Relaxed structures from a DFT study of the etch step (*Ge)2SiCl2 + Cl2(g) → (*Ge)SiCl3 + *GeCl (Cl2 breaking the Si-Ge back bond; once the site has reacted with 1 Cl2; Ge in place of three of the site's Si neighbours) on Si(100)-(2×1), with one Cl on each dimer atom

They can include metastable forms and reference structures, such as a clean host or a free molecule. Learned potentials proposed many of the starting structures, and made any amorphous part.

A slab (Cl8Ge3H16Si53), relaxed in r2SCAN+rVV10 with the first 32 atoms held:
80
Lattice="10.8715 0 0 0 10.8715 0 0 0 22.5" pbc="T T F"
H 0.805 0.805 6.004
H 6.24 0.804 6
H 1.913 1.913 6.004
H 7.35 1.914 6
H 3.523 3.523 6.004
H 8.958 3.522 6
H 4.63 4.63 6.004
H 10.068 4.632 6
H 0.804 6.24 6
H 6.241 6.241 6.004
H 1.914 7.35 6
H 7.348 7.348 6.004
H 3.522 8.958 6
H 8.959 8.959 6.004
H 4.632 10.068 6
H 10.066 10.066 6.004
Si 0 0 6.927
Si 5.436 0 6.927
Si 2.718 2.718 6.927
Si 8.154 2.718 6.927
Si 0 5.436 6.927
Si 5.436 5.436 6.927
Si 2.718 8.154 6.927
Si 8.154 8.154 6.927
Si 4.077 1.359 8.286
Si 9.513 1.359 8.286
Si 1.359 4.077 8.286
Si 6.795 4.077 8.286
Si 4.077 6.795 8.286
Si 9.513 6.795 8.286
Si 1.359 9.513 8.286
Si 6.795 9.513 8.286
Si 8.131 0.023 9.644
Si 5.458 2.695 9.645
Si 10.851 2.74 9.641
Si 8.173 5.416 9.642
Si 2.7 5.453 9.646
Si 0.02 8.134 9.641
Si 5.414 8.174 9.641
Si 2.738 10.853 9.642
Si 1.359 1.361 10.925
Si 4.081 4.072 10.931
Si 6.792 6.795 10.924
Si 9.511 9.514 10.923
Si 6.795 1.359 11.083
Si 9.511 4.077 11.071
Si 1.358 6.795 11.07
Si 4.077 9.514 11.071
Si 10.868 0.004 12.245
Si 2.727 2.705 12.249
Si 5.448 5.426 12.249
Si 8.149 8.157 12.245
Si 8.164 2.716 12.476
Si 10.856 5.451 12.458
Si 2.703 8.169 12.458
Si 5.437 10.861 12.476
Si 9.575 1.287 13.733
Si 3.994 1.387 13.723
Si 6.766 4.159 13.723
Si 9.45 6.869 13.718
Si 6.867 9.45 13.733
Si 1.285 9.575 13.718
Ge 1.402 4.014 13.764
Ge 4.139 6.752 13.764
Si 10.369 8.656 14.934
Si 8.66 10.365 14.943
Si 2.21 0.475 14.95
Si 0.488 2.171 14.977
Ge 4.939 3.214 14.956
Si 3.205 4.949 15.013
Si 7.678 5.944 14.95
Si 5.983 7.665 14.976
Cl 0.005 2.65 16.916
Cl 2.727 5.426 16.948
Cl 8.193 5.421 16.871
Cl 0.003 8.149 16.864
Cl 5.502 8.148 16.916
Cl 2.732 10.833 16.871
Cl 8.173 10.852 16.88
Cl 5.487 2.667 16.977

A slab (Cl10Ge3H16Si53), relaxed in r2SCAN+rVV10 with the first 32 atoms held:
82
Lattice="10.8715 0 0 0 10.8715 0 0 0 22.5" pbc="T T F"
H 0.805 0.805 6.004
H 6.24 0.804 6
H 1.913 1.913 6.004
H 7.35 1.914 6
H 3.523 3.523 6.004
H 8.958 3.522 6
H 4.63 4.63 6.004
H 10.068 4.632 6
H 0.804 6.24 6
H 6.241 6.241 6.004
H 1.914 7.35 6
H 7.348 7.348 6.004
H 3.522 8.958 6
H 8.959 8.959 6.004
H 4.632 10.068 6
H 10.066 10.066 6.004
Si 0 0 6.927
Si 5.436 0 6.927
Si 2.718 2.718 6.927
Si 8.154 2.718 6.927
Si 0 5.436 6.927
Si 5.436 5.436 6.927
Si 2.718 8.154 6.927
Si 8.154 8.154 6.927
Si 4.077 1.359 8.286
Si 9.513 1.359 8.286
Si 1.359 4.077 8.286
Si 6.795 4.077 8.286
Si 4.077 6.795 8.286
Si 9.513 6.795 8.286
Si 1.359 9.513 8.286
Si 6.795 9.513 8.286
Si 2.724 0.005 9.627
Si 8.13 0.026 9.638
Si 5.461 2.706 9.644
Si 2.698 5.444 9.646
Si 0.021 8.131 9.636
Si 5.431 8.146 9.622
Si 10.849 2.743 9.66
Si 8.173 5.413 9.667
Si 4.084 4.074 10.943
Si 9.511 9.515 10.908
Si 1.365 1.376 10.956
Si 6.781 6.784 10.965
Si 4.078 9.504 10.975
Si 6.809 1.382 11.074
Si 9.517 4.078 11.118
Si 1.343 6.771 11.063
Si 10.819 0.039 12.24
Si 8.197 8.13 12.245
Si 2.799 2.675 12.292
Si 5.358 5.472 12.307
Si 2.668 8.229 12.352
Si 5.482 10.782 12.36
Si 8.115 2.755 12.534
Si 0.051 5.404 12.525
Si 4.004 1.161 13.642
Si 1.224 9.546 13.642
Ge 4.091 6.953 13.746
Si 6.937 9.486 13.679
Si 9.586 1.346 13.774
Si 6.644 4.205 13.786
Si 9.45 6.81 13.75
Ge 1.575 3.996 13.859
Si 2.195 0.348 14.924
Si 10.346 8.643 14.91
Si 8.706 10.378 14.94
Si 0.565 2.14 15.011
Ge 5.22 2.648 15.03
Si 7.616 5.991 14.99
Si 5.995 7.794 14.955
Si 2.975 5.473 15.237
Cl 6.7 2.054 16.455
Cl 3.481 2.717 16.479
Cl 4.649 5.431 16.534
Cl 1.517 5.956 16.567
Cl 5.615 8.538 16.834
Cl 2.687 10.418 16.752
Cl 8.172 5.531 16.916
Cl 10.719 8.42 16.919
Cl 0.018 2.528 16.956
Cl 8.428 10.555 16.969

A slab (Cl10Ge3H16Si53), relaxed in r2SCAN+rVV10 with the first 32 atoms held:
82
Lattice="10.8715 0 0 0 10.8715 0 0 0 30" pbc="T T F"
H 0.805 0.805 6.004
H 6.24 0.804 6
H 1.913 1.913 6.004
H 7.35 1.914 6
H 3.523 3.523 6.004
H 8.958 3.522 6
H 4.63 4.63 6.004
H 10.068 4.632 6
H 0.804 6.24 6
H 6.241 6.241 6.004
H 1.914 7.35 6
H 7.348 7.348 6.004
H 3.522 8.958 6
H 8.959 8.959 6.004
H 4.632 10.068 6
H 10.066 10.066 6.004
Si 0 0 6.927
Si 5.436 0 6.927
Si 2.718 2.718 6.927
Si 8.154 2.718 6.927
Si 0 5.436 6.927
Si 5.436 5.436 6.927
Si 2.718 8.154 6.927
Si 8.154 8.154 6.927
Si 4.077 1.359 8.286
Si 9.513 1.359 8.286
Si 1.359 4.077 8.286
Si 6.795 4.077 8.286
Si 4.077 6.795 8.286
Si 9.513 6.795 8.286
Si 1.359 9.513 8.286
Si 6.795 9.513 8.286
Si 2.724 0.005 9.627
Si 8.13 0.026 9.639
Si 5.461 2.706 9.644
Si 2.697 5.444 9.646
Si 0.021 8.131 9.636
Si 5.431 8.146 9.623
Si 10.849 2.743 9.66
Si 8.174 5.413 9.667
Si 4.084 4.074 10.943
Si 9.511 9.515 10.908
Si 1.365 1.376 10.957
Si 6.782 6.784 10.964
Si 4.077 9.505 10.975
Si 6.809 1.382 11.074
Si 9.517 4.079 11.118
Si 1.343 6.771 11.063
Si 10.818 0.038 12.241
Si 8.198 8.13 12.245
Si 2.799 2.676 12.292
Si 5.359 5.472 12.305
Si 2.667 8.229 12.352
Si 5.48 10.782 12.36
Si 8.115 2.755 12.534
Si 0.05 5.404 12.525
Si 4.003 1.16 13.643
Si 1.222 9.546 13.644
Ge 4.091 6.952 13.743
Si 6.935 9.484 13.677
Si 9.584 1.347 13.775
Si 6.643 4.205 13.786
Si 9.449 6.81 13.752
Ge 1.574 3.996 13.858
Si 2.193 0.349 14.925
Si 10.343 8.644 14.912
Si 8.702 10.379 14.939
Si 0.563 2.14 15.011
Ge 5.218 2.649 15.031
Si 7.614 5.991 14.99
Si 5.993 7.794 14.955
Si 2.974 5.475 15.233
Cl 6.698 2.066 16.461
Cl 3.478 2.718 16.478
Cl 4.643 5.432 16.535
Cl 1.513 5.97 16.556
Cl 5.61 8.538 16.832
Cl 2.684 10.419 16.753
Cl 8.169 5.535 16.918
Cl 10.711 8.426 16.922
Cl 0.017 2.532 16.956
Cl 8.417 10.558 16.967

A slab (Cl12Ge3H16Si53), relaxed in r2SCAN+rVV10 with the first 32 atoms held:
84
Lattice="10.8715 0 0 0 10.8715 0 0 0 30" pbc="T T F"
H 0.805 0.805 6.004
H 6.24 0.804 6
H 1.913 1.913 6.004
H 7.35 1.914 6
H 3.523 3.523 6.004
H 8.958 3.522 6
H 4.63 4.63 6.004
H 10.068 4.632 6
H 0.804 6.24 6
H 6.241 6.241 6.004
H 1.914 7.35 6
H 7.348 7.348 6.004
H 3.522 8.958 6
H 8.959 8.959 6.004
H 4.632 10.068 6
H 10.066 10.066 6.004
Si 0 0 6.927
Si 5.436 0 6.927
Si 2.718 2.718 6.927
Si 8.154 2.718 6.927
Si 0 5.436 6.927
Si 5.436 5.436 6.927
Si 2.718 8.154 6.927
Si 8.154 8.154 6.927
Si 4.077 1.359 8.286
Si 9.513 1.359 8.286
Si 1.359 4.077 8.286
Si 6.795 4.077 8.286
Si 4.077 6.795 8.286
Si 9.513 6.795 8.286
Si 1.359 9.513 8.286
Si 6.795 9.513 8.286
Si 2.726 0.003 9.626
Si 8.13 0.025 9.638
Si 5.462 2.706 9.645
Si 2.698 5.446 9.644
Si 0.02 8.13 9.637
Si 5.433 8.144 9.623
Si 10.845 2.745 9.656
Si 8.171 5.415 9.67
Si 1.36 1.375 10.945
Si 4.085 4.08 10.941
Si 9.508 9.513 10.91
Si 6.78 6.785 10.974
Si 4.084 9.504 10.975
Si 6.811 1.38 11.075
Si 9.516 4.078 11.119
Si 1.344 6.771 11.063
Si 10.817 0.04 12.235
Si 2.792 2.677 12.271
Si 5.354 5.475 12.318
Si 8.198 8.132 12.256
Si 2.672 8.229 12.349
Si 5.487 10.78 12.364
Si 8.116 2.752 12.537
Si 0.051 5.402 12.524
Si 3.994 1.168 13.617
Si 1.225 9.548 13.63
Si 6.94 9.486 13.697
Si 9.587 1.341 13.777
Ge 1.575 3.989 13.848
Si 6.644 4.201 13.79
Si 9.455 6.808 13.756
Ge 4.079 6.955 13.762
Si 2.2 0.349 14.908
Si 10.364 8.638 14.912
Si 0.568 2.135 15.008
Ge 5.206 2.64 15.015
Si 7.62 5.983 14.993
Si 5.997 7.784 14.964
Si 8.721 10.371 14.954
Si 2.959 5.461 15.24
Cl 6.686 1.944 16.392
Cl 3.494 2.719 16.484
Cl 4.637 5.441 16.533
Cl 1.478 5.871 16.57
Cl 2.731 10.414 16.72
Cl 8.168 5.516 16.921
Cl 10.789 8.418 16.908
Cl 5.676 8.539 16.86
Cl 0.027 2.52 16.955
Cl 8.49 10.551 16.992
Cl 3.381 7.796 18.946
Cl 1.752 7.431 20.042

A slab (Cl12Ge3H16Si53), relaxed in r2SCAN+rVV10 with the first 32 atoms held:
84
Lattice="10.8715 0 0 0 10.8715 0 0 0 30" pbc="T T F"
H 0.805 0.805 6.004
H 6.24 0.804 6
H 1.913 1.913 6.004
H 7.35 1.914 6
H 3.523 3.523 6.004
H 8.958 3.522 6
H 4.63 4.63 6.004
H 10.068 4.632 6
H 0.804 6.24 6
H 6.241 6.241 6.004
H 1.914 7.35 6
H 7.348 7.348 6.004
H 3.522 8.958 6
H 8.959 8.959 6.004
H 4.632 10.068 6
H 10.066 10.066 6.004
Si 0 0 6.927
Si 5.436 0 6.927
Si 2.718 2.718 6.927
Si 8.154 2.718 6.927
Si 0 5.436 6.927
Si 5.436 5.436 6.927
Si 2.718 8.154 6.927
Si 8.154 8.154 6.927
Si 4.077 1.359 8.286
Si 9.513 1.359 8.286
Si 1.359 4.077 8.286
Si 6.795 4.077 8.286
Si 4.077 6.795 8.286
Si 9.513 6.795 8.286
Si 1.359 9.513 8.286
Si 6.795 9.513 8.286
Si 2.72 0.008 9.626
Si 8.13 0.026 9.64
Si 5.461 2.705 9.642
Si 2.696 5.444 9.648
Si 0.02 8.131 9.636
Si 5.428 8.148 9.623
Si 10.851 2.743 9.666
Si 8.177 5.412 9.66
Si 4.082 4.068 10.943
Si 9.513 9.516 10.909
Si 1.369 1.375 10.968
Si 6.789 6.783 10.952
Si 4.067 9.506 10.972
Si 6.807 1.383 11.073
Si 9.516 4.083 11.118
Si 1.339 6.772 11.065
Si 10.82 0.034 12.249
Si 8.2 8.125 12.24
Si 2.809 2.671 12.309
Si 5.372 5.467 12.287
Si 2.658 8.234 12.354
Si 5.471 10.783 12.352
Si 8.111 2.762 12.531
Si 0.045 5.409 12.53
Si 4.016 1.153 13.668
Ge 4.106 6.947 13.706
Si 1.215 9.544 13.667
Si 6.926 9.481 13.655
Si 9.578 1.352 13.768
Si 6.641 4.21 13.787
Si 9.445 6.818 13.763
Ge 1.569 3.998 13.86
Si 2.188 0.352 14.94
Si 5.982 7.798 14.941
Si 10.317 8.661 14.934
Si 8.673 10.392 14.922
Si 0.556 2.143 15.009
Si 7.605 5.999 14.995
Ge 5.228 2.659 15.054
Si 2.968 5.505 15.195
Cl 1.487 6.152 16.423
Cl 6.701 2.225 16.546
Cl 3.465 2.708 16.469
Cl 4.587 5.438 16.544
Cl 5.551 8.543 16.807
Cl 2.63 10.431 16.784
Cl 8.155 5.57 16.93
Cl 8.307 10.587 16.931
Cl 10.853 2.538 16.95
Cl 10.612 8.477 16.963
Cl 1.874 4.082 19.343
Cl 3.113 5.462 20.07

A slab (Cl12Ge3H16Si53), relaxed in r2SCAN+rVV10 with the first 32 atoms held:
84
Lattice="10.8715 0 0 0 10.8715 0 0 0 30" pbc="T T F"
H 0.805 0.805 6.004
H 6.24 0.804 6
H 1.913 1.913 6.004
H 7.35 1.914 6
H 3.523 3.523 6.004
H 8.958 3.522 6
H 4.63 4.63 6.004
H 10.068 4.632 6
H 0.804 6.24 6
H 6.241 6.241 6.004
H 1.914 7.35 6
H 7.348 7.348 6.004
H 3.522 8.958 6
H 8.959 8.959 6.004
H 4.632 10.068 6
H 10.066 10.066 6.004
Si 0 0 6.927
Si 5.436 0 6.927
Si 2.718 2.718 6.927
Si 8.154 2.718 6.927
Si 0 5.436 6.927
Si 5.436 5.436 6.927
Si 2.718 8.154 6.927
Si 8.154 8.154 6.927
Si 4.077 1.359 8.286
Si 9.513 1.359 8.286
Si 1.359 4.077 8.286
Si 6.795 4.077 8.286
Si 4.077 6.795 8.286
Si 9.513 6.795 8.286
Si 1.359 9.513 8.286
Si 6.795 9.513 8.286
Si 2.725 0.005 9.627
Si 8.13 0.026 9.638
Si 5.461 2.706 9.645
Si 2.697 5.444 9.646
Si 0.02 8.131 9.636
Si 5.431 8.146 9.622
Si 10.848 2.744 9.659
Si 8.172 5.414 9.668
Si 4.084 4.077 10.943
Si 9.511 9.514 10.908
Si 1.365 1.377 10.954
Si 6.779 6.783 10.967
Si 4.079 9.504 10.974
Si 6.809 1.382 11.074
Si 9.515 4.078 11.117
Si 1.343 6.771 11.063
Si 10.818 0.04 12.237
Si 8.197 8.13 12.246
Si 2.801 2.675 12.289
Si 5.355 5.474 12.313
Si 2.668 8.229 12.351
Si 5.482 10.782 12.36
Si 8.114 2.756 12.535
Si 0.049 5.403 12.523
Si 4.004 1.16 13.64
Si 1.224 9.549 13.638
Si 6.936 9.484 13.679
Si 9.585 1.346 13.772
Si 6.643 4.205 13.79
Si 9.448 6.808 13.75
Ge 4.086 6.957 13.754
Ge 1.572 3.991 13.854
Si 2.196 0.347 14.924
Si 10.347 8.642 14.904
Si 8.707 10.377 14.938
Si 0.564 2.135 15.011
Ge 5.219 2.645 15.032
Si 7.613 5.992 14.993
Si 5.993 7.796 14.962
Si 2.966 5.468 15.234
Cl 6.7 2.05 16.456
Cl 3.482 2.717 16.479
Cl 4.627 5.441 16.541
Cl 1.476 5.898 16.566
Cl 2.693 10.415 16.747
Cl 5.63 8.538 16.842
Cl 8.167 5.537 16.922
Cl 10.736 8.419 16.909
Cl 0.017 2.523 16.956
Cl 8.445 10.56 16.967
Cl 2.743 7.529 18.91
Cl 3.644 8.732 20.227

A slab (Cl12Ge3H16Si53), relaxed in r2SCAN+rVV10 with the first 32 atoms held:
84
Lattice="10.8715 0 0 0 10.8715 0 0 0 30" pbc="T T F"
H 0.805 0.805 6.004
H 6.24 0.804 6
H 1.913 1.913 6.004
H 7.35 1.914 6
H 3.523 3.523 6.004
H 8.958 3.522 6
H 4.63 4.63 6.004
H 10.068 4.632 6
H 0.804 6.24 6
H 6.241 6.241 6.004
H 7.348 7.348 6.004
H 1.914 7.35 6
H 3.522 8.958 6
H 8.959 8.959 6.004
H 4.632 10.068 6
H 10.066 10.066 6.004
Si 0 0 6.927
Si 5.436 0 6.927
Si 2.718 2.718 6.927
Si 8.154 2.718 6.927
Si 0 5.436 6.927
Si 5.436 5.436 6.927
Si 2.718 8.154 6.927
Si 8.154 8.154 6.927
Si 4.077 1.359 8.286
Si 9.513 1.359 8.286
Si 1.359 4.077 8.286
Si 6.795 4.077 8.286
Si 4.077 6.795 8.286
Si 9.513 6.795 8.286
Si 1.359 9.513 8.286
Si 6.795 9.513 8.286
Si 8.145 0.023 9.64
Si 5.459 2.71 9.649
Si 10.861 2.724 9.63
Si 8.106 5.448 9.626
Si 2.711 5.458 9.649
Si 0.053 8.126 9.642
Si 5.408 8.156 9.638
Si 2.744 10.847 9.669
Si 9.562 9.531 10.9
Si 1.394 1.402 10.968
Si 9.426 4.047 10.951
Si 4.13 4.133 10.955
Si 6.745 6.805 10.988
Si 6.78 1.347 11.065
Si 1.405 6.802 11.092
Si 4.052 9.427 11.082
Si 10.74 5.446 12.246
Si 8.17 8.2 12.198
Si 2.811 2.781 12.286
Si 0.059 10.862 12.261
Si 8.152 2.711 12.446
Si 5.396 5.466 12.412
Si 5.443 10.783 12.4
Si 2.769 8.09 12.615
Si 3.996 1.268 13.637
Ge 1.138 3.96 13.574
Si 9.458 6.861 13.603
Si 9.568 1.27 13.675
Si 6.821 4.189 13.746
Si 6.938 9.497 13.699
Si 1.322 9.547 13.781
Ge 4.208 6.75 14.134
Si 0.436 2.145 14.933
Ge 5.331 2.73 14.928
Si 10.358 8.605 14.881
Si 8.746 10.367 14.923
Si 2.191 0.512 14.963
Si 7.797 5.952 14.964
Si 6.211 7.762 15.044
Cl 1.234 5.669 15.066
Cl 3.484 3.557 15.855
Si 3.465 6.134 16.48
Cl 6.277 1.869 16.636
Cl 3.077 8.158 16.735
Cl 0.049 2.769 16.836
Cl 8.551 5.315 16.761
Cl 10.64 8.089 16.846
Cl 2.703 0.354 16.944
Cl 6.278 8.69 16.888
Cl 8.774 10.869 16.918
Cl 5.32 5.682 17.32
Cl 2.254 5.423 18.016
